Relaxed surfaces of RbYSe2 (R-3m)

Miller indices refer to the conventional cell with roughly a = 4.2 Å, c = 23.4 Å. A slab's termination, or an adsorbate's site, needn't be the most stable one. Unless it was free, the lattice is the bulk crystal's, which may come from another functional.

A (10-14) slab (3 Rb, 6 Se and 3 Y atoms), relaxed in r2SCAN:
12
Lattice="4.2251 0 0 0 9.3245 0 0 0 22.5843" pbc="T T F"
Rb 2.113 3.482 7.862
Se 0 6.272 7.963
Se 0 0.745 8.4
Y 2.113 8.076 8.483
Y 0 0.833 11.292
Se 2.113 2.811 11.324
Rb 0 5.496 11.292
Se 2.113 8.18 11.26
Y 2.113 2.915 14.101
Se 0 0.922 14.184
Se 0 4.719 14.622
Rb 2.113 7.509 14.722

A (10-14) slab with O added as an adsorbate (1 O, 6 Rb, 12 Se and 6 Y atoms), relaxed in r2SCAN with the first 14 atoms held:
25
Lattice="8.4502 0 0 0 9.3245 0 0 0 22.5843" pbc="T T F"
Rb 2.113 3.482 6.612
Rb 6.338 3.482 6.612
Se 0 6.272 6.713
Se 4.225 6.272 6.713
Se 0 0.745 7.15
Se 4.225 0.745 7.15
Y 2.113 8.076 7.233
Y 6.338 8.076 7.233
Y 0 0.833 10.042
Y 4.225 0.833 10.042
Rb 0 5.496 10.042
Rb 4.225 5.496 10.042
Se 2.113 8.18 10.01
Se 6.338 8.18 10.01
Se 2.128 2.789 10.046
Se 6.339 2.824 10.12
O 0.785 4.754 12.529
Se 4.199 0.917 12.944
Se 0.003 0.964 12.921
Y 6.25 2.822 12.891
Y 2.063 3.04 12.863
Se 4.299 4.743 13.406
Rb 2.019 7.359 13.383
Rb 6.305 7.572 13.482
Se 8.356 4.606 14.165

A (10-14) slab with O added as an adsorbate (1 O, 6 Rb, 12 Se and 6 Y atoms), relaxed in r2SCAN with the first 14 atoms held:
25
Lattice="8.4502 0 0 0 9.3245 0 0 0 22.5843" pbc="T T F"
Rb 2.113 3.482 6.612
Rb 6.338 3.482 6.612
Se 0 6.272 6.713
Se 4.225 6.272 6.713
Se 0 0.745 7.15
Se 4.225 0.745 7.15
Y 2.113 8.076 7.233
Y 6.338 8.076 7.233
Y 0 0.833 10.042
Y 4.225 0.833 10.042
Rb 0 5.496 10.042
Rb 4.225 5.496 10.042
Se 2.113 8.18 10.01
Se 6.338 8.18 10.01
Se 6.331 2.828 10.052
Se 2.14 2.765 10.154
Y 6.425 3.043 12.84
Se 8.253 0.903 12.879
Se 4.583 0.77 13.025
Y 2.067 2.861 12.974
Se 4.22 4.666 13.381
Se 0.043 4.774 13.457
Rb 2.147 7.719 13.557
Rb 6.413 7.343 13.661
O 2.968 1.121 13.807

A (10-14) slab with O added as an adsorbate (1 O, 6 Rb, 12 Se and 6 Y atoms), relaxed in r2SCAN with the first 14 atoms held:
25
Lattice="8.4502 0 0 0 9.3245 0 0 0 22.5843" pbc="T T F"
Rb 2.113 3.482 6.612
Rb 6.338 3.482 6.612
Se 0 6.272 6.713
Se 4.225 6.272 6.713
Se 0 0.745 7.15
Se 4.225 0.745 7.15
Y 2.113 8.076 7.233
Y 6.338 8.076 7.233
Y 0 0.833 10.042
Y 4.225 0.833 10.042
Rb 0 5.496 10.042
Rb 4.225 5.496 10.042
Se 2.113 8.18 10.01
Se 6.338 8.18 10.01
Se 2.135 2.82 10.148
Se 6.316 2.82 10.148
Se 4.227 0.678 12.863
Se 0.001 0.979 12.958
Y 2.214 2.883 12.952
Y 6.237 2.883 12.952
Se 4.227 5.164 13.32
Se 0 4.645 13.455
Rb 1.937 7.607 13.51
Rb 6.515 7.608 13.509
O 4.224 3.387 13.895

A (10-14) slab (6 Rb, 12 Se and 6 Y atoms), relaxed in r2SCAN with the first 14 atoms held:
24
Lattice="8.4502 0 0 0 9.3245 0 0 0 22.5843" pbc="T T F"
Rb 2.113 3.482 6.612
Rb 6.338 3.482 6.612
Se 0 6.272 6.713
Se 4.225 6.272 6.713
Se 0 0.745 7.15
Se 4.225 0.745 7.15
Y 2.113 8.076 7.233
Y 6.338 8.076 7.233
Y 0 0.833 10.042
Y 4.225 0.833 10.042
Rb 0 5.496 10.042
Rb 4.225 5.496 10.042
Se 2.113 8.18 10.01
Se 6.338 8.18 10.01
Se 2.114 2.809 10.077
Se 6.337 2.81 10.077
Se 0.001 0.91 12.929
Se 4.226 0.91 12.936
Y 2.118 2.904 12.855
Y 6.339 2.904 12.854
Se 0.003 4.696 13.394
Se 4.228 4.71 13.372
Rb 2.108 7.495 13.469
Rb 6.337 7.499 13.471

A (10-14) slab with O2H added as an adsorbate (1 H, 2 O, 6 Rb, 12 Se and 6 Y atoms, net moment 0.5 μB), relaxed in r2SCAN with the first 14 atoms held:
27
Lattice="8.4502 0 0 0 9.3245 0 0 0 22.5843" pbc="T T F"
Rb 2.113 3.482 6.612
Rb 6.338 3.482 6.612
Se 0 6.272 6.713
Se 4.225 6.272 6.713
Se 0 0.745 7.15
Se 4.225 0.745 7.15
Y 2.113 8.076 7.233
Y 6.338 8.076 7.233
Y 0 0.833 10.042
Y 4.225 0.833 10.042
Rb 0 5.496 10.042
Rb 4.225 5.496 10.042
Se 2.113 8.18 10.01
Se 6.338 8.18 10.01
Se 6.338 2.828 10.049
Se 2.113 2.762 10.216
Y 6.331 2.913 12.842
Se 4.386 0.836 12.852
Se 8.31 0.858 12.884
Y 2.106 2.735 13.261
Se 8.4 4.769 13.345
Se 4.222 4.724 13.414
Rb 6.326 7.464 13.538
Rb 2.111 7.671 13.671
O 2.524 1.629 15.048
O 1.503 2.582 15.545
H 2.038 3.154 16.112

A (10-14) slab with O2H added as an adsorbate (1 H, 2 O, 6 Rb, 12 Se and 6 Y atoms, net moment 1 μB), relaxed in r2SCAN with the first 14 atoms held:
27
Lattice="8.4502 0 0 0 9.3245 0 0 0 22.5843" pbc="T T F"
Rb 2.113 3.482 6.612
Rb 6.338 3.482 6.612
Se 0 6.272 6.713
Se 4.225 6.272 6.713
Se 0 0.745 7.15
Se 4.225 0.745 7.15
Y 2.113 8.076 7.233
Y 6.338 8.076 7.233
Y 0 0.833 10.042
Y 4.225 0.833 10.042
Rb 0 5.496 10.042
Rb 4.225 5.496 10.042
Se 2.113 8.18 10.01
Se 6.338 8.18 10.01
Se 2.11 2.78 10.128
Se 6.333 2.813 10.081
Se 4.293 0.89 12.921
Se 8.352 0.883 12.935
Y 6.327 2.95 12.855
Y 2.094 2.921 12.991
Se 4.219 4.726 13.398
Se 8.421 4.737 13.359
Rb 6.318 7.467 13.529
Rb 2.068 7.53 13.593
H 3.346 0.87 14.889
O 1.761 1.843 14.999
O 2.597 0.918 15.554

A (10-14) slab with O2H added as an adsorbate (1 H, 2 O, 6 Rb, 12 Se and 6 Y atoms, net moment 0.5 μB), relaxed in r2SCAN with the first 14 atoms held:
27
Lattice="8.4502 0 0 0 9.3245 0 0 0 22.5843" pbc="T T F"
Rb 2.113 3.482 6.612
Rb 6.338 3.482 6.612
Se 0 6.272 6.713
Se 4.225 6.272 6.713
Se 0 0.745 7.15
Se 4.225 0.745 7.15
Y 2.113 8.076 7.233
Y 6.338 8.076 7.233
Y 0 0.833 10.042
Y 4.225 0.833 10.042
Rb 0 5.496 10.042
Rb 4.225 5.496 10.042
Se 2.113 8.18 10.01
Se 6.338 8.18 10.01
Se 6.338 2.829 10.053
Se 2.113 2.77 10.169
Y 6.338 2.908 12.838
Se 4.338 0.873 12.879
Se 8.338 0.873 12.876
Y 2.112 2.815 13.143
Se 4.25 4.739 13.378
Se 8.426 4.739 13.381
Rb 6.338 7.483 13.513
Rb 2.112 7.644 13.688
O 2.111 2.051 15.137
O 2.101 0.735 15.662
H 2.112 0.924 16.609
